Relaxed structures: Fd-3m Bi2Sn2O7(110) on F-43m SiGe(110)

1 cell of Bi2Sn2O7(110) on 4 of SiGe(110), with [1-10] along [1-10]; the film is strained by +4.2% and +4.2% in the plane and −1.9% along its normal. The learned potential PET-MAD placed the film on the substrate, for up to three pairs of terminations. DFT then relaxed up to 6 Å on each side of the interface, with the rest of the substrate held and the rest of the film rigid, and the same atoms of each slab alone.

The interface (20 Bi, 48 Ge, 8 H, 70 O, 48 Si and 20 Sn atoms), relaxed in r2SCAN+rVV10:
214
Lattice="7.8213 0 0 0 11.061 0 0 0 57.6" pbc="T T F"
H 0.014 0.519 7.194
H 3.924 0.519 7.194
H 1.962 3.64 7.164
H 5.872 3.64 7.164
H 0.014 6.05 7.194
H 3.924 6.05 7.194
H 1.962 9.171 7.164
H 5.872 9.171 7.164
Si 0.007 1.399 8.402
Si 3.918 1.399 8.402
Ge 1.963 2.748 8.417
Ge 5.874 2.748 8.417
Si 0.007 6.929 8.402
Si 3.918 6.929 8.402
Ge 1.963 8.278 8.417
Ge 5.874 8.278 8.417
Ge 0.007 0.002 10.337
Ge 3.918 0.002 10.337
Si 1.961 4.153 10.336
Si 5.872 4.153 10.336
Ge 0.007 5.533 10.337
Ge 3.918 5.533 10.337
Si 1.961 9.684 10.336
Si 5.872 9.684 10.336
Si 0.003 1.384 12.289
Si 3.913 1.384 12.289
Ge 1.959 2.766 12.291
Ge 5.87 2.766 12.291
Si 0.003 6.914 12.289
Si 3.913 6.914 12.289
Ge 1.959 8.297 12.291
Ge 5.87 8.297 12.291
Ge 0 0 14.245
Ge 3.911 0 14.245
Si 1.955 4.148 14.245
Si 5.866 4.148 14.245
Ge 0 5.53 14.245
Ge 3.911 5.53 14.245
Si 1.955 9.678 14.245
Si 5.866 9.678 14.245
Si 0 1.383 16.2
Si 3.911 1.383 16.2
Ge 1.955 2.765 16.2
Ge 5.866 2.765 16.2
Si 0 6.913 16.2
Si 3.911 6.913 16.2
Ge 1.955 8.296 16.2
Ge 5.866 8.296 16.2
Ge 0 0 18.156
Ge 3.911 0 18.156
Si 1.955 4.148 18.156
Si 5.866 4.148 18.156
Ge 0 5.53 18.156
Ge 3.911 5.53 18.156
Si 1.955 9.678 18.156
Si 5.866 9.678 18.156
Si 0 1.383 20.111
Si 3.911 1.383 20.111
Ge 1.955 2.765 20.111
Ge 5.866 2.765 20.111
Si 0 6.913 20.111
Si 3.911 6.913 20.111
Ge 1.955 8.296 20.111
Ge 5.866 8.296 20.111
Ge 0 0 22.066
Ge 3.911 0 22.066
Si 1.955 4.148 22.066
Si 5.866 4.148 22.066
Ge 0 5.53 22.066
Ge 3.911 5.53 22.066
Si 1.955 9.678 22.066
Si 5.866 9.678 22.066
Si 0 1.383 24.022
Si 3.911 1.383 24.022
Ge 1.955 2.765 24.022
Ge 5.866 2.765 24.022
Si 0 6.913 24.022
Si 3.911 6.913 24.022
Ge 1.955 8.296 24.022
Ge 5.866 8.296 24.022
Si 1.97 4.192 25.927
Si 5.863 4.183 25.946
Ge 0.005 11.025 25.945
Ge 0.005 5.549 25.973
Ge 3.914 5.574 25.997
Si 5.875 9.628 26.045
Ge 3.906 11.015 25.958
Si 1.944 9.614 26.076
Si 0.032 1.395 27.843
Ge 1.956 2.802 27.831
Si 3.92 1.407 27.862
Ge 5.905 2.784 27.862
Si 3.906 6.824 28.046
Si 7.811 6.856 28.014
Ge 1.978 8.249 28.138
Ge 5.837 8.242 28.055
Ge 7.76 5.137 29.684
Ge 0.094 10.993 29.683
Si 2.115 4.175 29.823
Ge 3.943 11.004 29.751
Si 5.596 4.102 29.893
Si 5.936 9.723 29.974
Ge 3.884 5.765 30.196
Si 1.989 9.629 30.201
O 2.152 3.025 31.015
O 5.505 2.963 31.065
O 5.925 9.082 31.468
Sn 3.763 1.834 31.562
Bi 0.131 1.433 31.926
O 2.118 0.76 32.326
Sn 1.955 9.91 33.107
O 7.736 10.591 33.114
O 7.614 6.514 33.188
O 3.778 2.803 33.293
Bi 6.11 5.038 33.31
Sn 5.817 9.84 33.327
O 3.882 9.142 33.422
Bi 2.115 4.543 33.602
O 3.896 5.862 33.681
O 7.744 3.705 33.889
O 5.358 0.603 34.066
O 1.549 8.494 34.571
O 2.441 0.136 34.786
O 6.178 8.557 34.798
Sn 3.834 1.693 34.994
Bi 3.703 7.512 34.967
Sn 7.791 7.21 35.056
Bi 7.433 2.109 35.261
O 2.38 3.204 35.413
O 6.262 5.744 35.423
O 1.541 5.832 35.455
O 5.428 2.928 35.638
Bi 2.164 10.345 36.779
O 0.357 0.423 36.936
O 3.749 0.908 36.902
O 7.781 3.614 36.936
O 7.681 7.976 36.934
Sn 1.965 4.474 36.992
Sn 5.755 4.498 36.985
O 3.87 5.305 37.091
O 4.183 8.733 37.166
Bi 6.063 9.702 37.208
O 2.277 2.986 38.434
O 1.661 5.913 38.428
O 5.375 3.158 38.518
O 6.297 5.812 38.499
Bi 0.391 1.695 38.788
Sn 3.954 1.678 38.819
Sn 0.045 7.207 38.816
Bi 3.599 7.196 38.773
O 5.407 0.227 39.071
O 6.333 8.641 39.101
O 2.264 0.385 39.167
O 1.608 8.568 39.151
Bi 5.952 4.565 40.409
O 0.115 3.016 40.642
O 4.023 5.756 40.609
O 3.898 9.134 40.611
Sn 1.936 9.98 40.642
Sn 5.848 9.996 40.631
O 7.808 10.854 40.636
O 3.839 2.527 40.66
O 7.752 6.381 40.659
Bi 2.084 4.317 40.848
O 5.572 0.383 42.106
O 6.187 8.516 42.112
O 2.387 0.282 42.178
O 1.465 8.689 42.196
Sn 3.956 1.676 42.494
Bi 7.51 1.665 42.452
Sn 0.043 7.209 42.498
Bi 4.302 7.226 42.467
O 1.496 5.758 42.749
O 5.519 3.038 42.829
O 2.422 3.111 42.779
O 6.175 5.916 42.845
Bi 2.041 10.095 44.087
O 0.113 0.225 44.287
O 3.841 0.85 44.338
O 7.808 3.603 44.289
Sn 5.847 4.449 44.321
Sn 1.937 4.465 44.309
O 3.897 5.324 44.314
O 7.749 8.058 44.339
O 4.026 8.547 44.321
Bi 5.995 9.847 44.526
O 2.273 3.009 45.747
O 5.431 3.15 45.835
O 6.314 5.771 45.804
O 1.597 5.952 45.751
Bi 0.418 1.824 46.108
Sn 3.98 1.753 46.089
Bi 3.521 7.048 46.246
Sn 7.816 7.21 46.257
O 2.229 0.424 46.44
O 6.386 8.742 46.442
O 5.459 0.324 46.471
O 1.596 8.465 46.766
Bi 6.074 4.79 47.766
O 4.062 5.473 47.83
O 3.931 9.147 47.786
Sn 5.776 9.985 47.882
Sn 2.103 10.08 47.9
O 3.767 2.404 47.968
O 7.373 6.478 48.072
O 0.013 10.586 48.238
O 0.605 2.471 48.305
Bi 2.381 3.895 48.684
O 2.568 0.126 49.498
O 5.558 10.919 49.627
Sn 4.156 1.407 49.714
Bi 7.638 1.148 49.832
O 5.911 2.394 49.913
O 2.962 2.869 50.422

The strained slab of Fd-3m Bi2Sn2O7(110) alone (20 Bi, 70 O and 20 Sn atoms), relaxed in r2SCAN+rVV10:
110
Lattice="7.8213 0 0 0 11.061 0 0 0 33.6" pbc="T T F"
O 4.883 2.81 7.011
Bi 0.208 1.119 7.613
O 1.922 2.368 7.585
Sn 3.678 1.387 7.761
O 2.299 10.883 7.826
O 5.269 0.11 7.966
Bi 5.511 3.839 8.721
O 7.207 2.462 9.1
O 0.006 10.59 9.221
O 0.442 6.322 9.339
O 4.086 2.401 9.494
Sn 5.764 10.069 9.543
O 3.773 5.548 9.575
Sn 2.077 9.995 9.589
Bi 1.819 4.716 9.689
O 3.925 9.13 9.682
O 6.265 8.37 10.553
O 2.407 0.353 10.938
O 1.453 8.669 10.935
O 5.593 0.385 11.017
Sn 0.032 7.123 11.121
Bi 4.325 7.087 11.076
Sn 3.871 1.72 11.382
Bi 7.414 1.835 11.388
O 1.536 5.726 11.631
O 5.559 2.988 11.733
O 2.467 3.139 11.681
O 6.234 5.935 11.676
O 0.172 7.969 13.048
Bi 1.738 9.618 12.969
O 7.493 0.332 13.113
O 0.009 3.648 13.141
Sn 5.875 4.498 13.136
O 3.585 8.53 13.085
O 4.057 0.822 13.169
Sn 2.015 4.459 13.157
O 3.947 5.327 13.193
Bi 5.694 10.191 13.355
O 2.296 3.001 14.602
O 1.681 5.929 14.595
O 5.395 3.174 14.685
O 6.317 5.828 14.667
Bi 3.618 7.211 14.941
Bi 0.41 1.711 14.956
Sn 3.973 1.694 14.987
Sn 0.065 7.222 14.984
O 5.426 0.243 15.239
O 2.284 0.401 15.334
O 1.628 8.584 15.318
O 6.353 8.657 15.268
Bi 5.971 4.581 16.576
O 3.858 2.543 16.828
O 0.135 3.032 16.81
O 4.043 5.771 16.777
O 7.771 6.396 16.827
O 3.917 9.149 16.779
Sn 1.956 9.995 16.81
Sn 5.867 10.011 16.798
O 0.006 10.87 16.803
Bi 2.103 4.332 17.015
O 2.406 0.297 18.345
O 5.591 0.398 18.274
O 6.207 8.532 18.28
O 1.484 8.704 18.363
Bi 7.529 1.681 18.619
Bi 4.321 7.242 18.634
Sn 3.975 1.692 18.662
Sn 0.062 7.224 18.665
O 2.442 3.127 18.947
O 1.516 5.774 18.917
O 5.538 3.053 18.996
O 6.194 5.931 19.012
Bi 2.061 10.111 20.255
O 0.132 0.241 20.455
O 3.861 0.866 20.505
O 0.006 3.619 20.457
Sn 1.957 4.481 20.477
Sn 5.866 4.465 20.488
O 3.917 5.339 20.482
O 7.769 8.073 20.506
O 4.045 8.562 20.488
Bi 6.014 9.863 20.693
O 2.292 3.025 21.915
O 1.616 5.967 21.918
O 5.45 3.165 22.003
O 6.334 5.787 21.972
Bi 0.437 1.84 22.275
Sn 4 1.768 22.257
Bi 3.54 7.064 22.413
Sn 0.014 7.226 22.424
O 5.478 0.34 22.638
O 2.248 0.44 22.607
O 6.405 8.757 22.609
O 1.615 8.48 22.934
Bi 6.094 4.806 23.933
O 4.082 5.488 23.997
O 3.951 9.163 23.953
Sn 5.795 10 24.049
O 3.786 2.42 24.136
Sn 2.122 10.096 24.068
O 7.392 6.493 24.24
O 0.033 10.602 24.405
O 0.625 2.487 24.472
Bi 2.4 3.911 24.852
O 2.588 0.142 25.666
O 5.578 10.934 25.794
Sn 4.176 1.423 25.882
Bi 7.658 1.163 26
O 5.93 2.409 26.081
O 2.982 2.885 26.59
